Relaxed structures: Fm-3m Cu(111) on Fm-3m Pt(111)

4 cells of Cu(111) on 3 of Pt(111), with [1-10] along [1-21]; the film is strained by −4.5% and −4.5% in the plane and +2.7% along its normal. The learned potential PET-MAD placed the film on the substrate, for up to three pairs of terminations. DFT then relaxed up to 6 Å on each side of the interface, with the rest of the substrate held and the rest of the film rigid, and the same atoms of each slab alone.

The interface (Cu24Pt18), relaxed in r2SCAN+rVV10:
42
Lattice="0 4.8199 0 -4.1741 -2.4099 0 0 0 38.4" pbc="T T F"
Pt -2.781 -1.602 7.138
Pt -4.172 0.808 7.138
Pt -1.389 0.808 7.138
Pt -4.173 -0.803 9.43
Pt -1.391 -0.803 9.43
Pt -2.782 1.607 9.43
Pt -2.783 0 11.681
Pt 0 0 11.681
Pt -1.391 2.41 11.681
Pt -4.157 0.796 13.918
Pt -1.375 0.796 13.919
Pt -2.766 3.206 13.917
Pt -4.155 -0.808 16.175
Pt -2.765 1.602 16.177
Pt -1.373 4.012 16.175
Pt -2.772 0.001 18.472
Pt -4.164 2.413 18.488
Pt -1.379 2.414 18.469
Cu -4.151 0.005 20.687
Cu -2.063 1.204 20.685
Cu -2.069 3.619 20.687
Cu -4.151 2.412 20.941
Cu -1.364 2.421 22.806
Cu -3.446 -1.183 22.9
Cu -1.378 0.01 22.901
Cu -3.444 1.204 22.902
Cu -2.761 0 25.023
Cu -0.676 1.208 24.996
Cu -2.757 2.41 24.997
Cu -0.675 3.612 24.996
Cu -4.168 -0.027 27.121
Cu -2.081 1.178 27.121
Cu -4.168 2.383 27.121
Cu -2.081 3.588 27.121
Cu -3.477 -1.239 29.21
Cu -1.39 -0.034 29.21
Cu -3.477 1.171 29.21
Cu -1.39 2.376 29.21
Cu -2.781 -0.032 31.308
Cu -0.694 1.173 31.308
Cu -2.781 2.378 31.308
Cu -0.694 3.583 31.308

The strained slab of Fm-3m Cu(111) alone (Cu24), relaxed in r2SCAN+rVV10:
24
Lattice="0 4.8199 0 -4.1741 -2.4099 0 0 0 24" pbc="T T F"
Cu -4.122 -2.368 6.724
Cu -2.035 -1.163 6.724
Cu -4.122 0.042 6.724
Cu -2.035 1.247 6.724
Cu -3.425 -1.159 8.828
Cu -1.337 0.046 8.828
Cu -3.425 1.251 8.828
Cu -1.337 2.456 8.828
Cu -2.744 0.022 10.938
Cu -0.657 1.227 10.938
Cu -2.744 2.432 10.938
Cu -0.657 3.637 10.938
Cu -4.144 0.008 13.042
Cu -2.057 1.213 13.042
Cu -4.144 2.418 13.042
Cu -2.057 3.623 13.042
Cu -3.453 -1.203 15.132
Cu -1.366 0.002 15.132
Cu -3.453 1.207 15.132
Cu -1.366 2.412 15.132
Cu -2.757 0.003 17.229
Cu -0.67 1.208 17.229
Cu -2.757 2.413 17.229
Cu -0.67 3.618 17.229
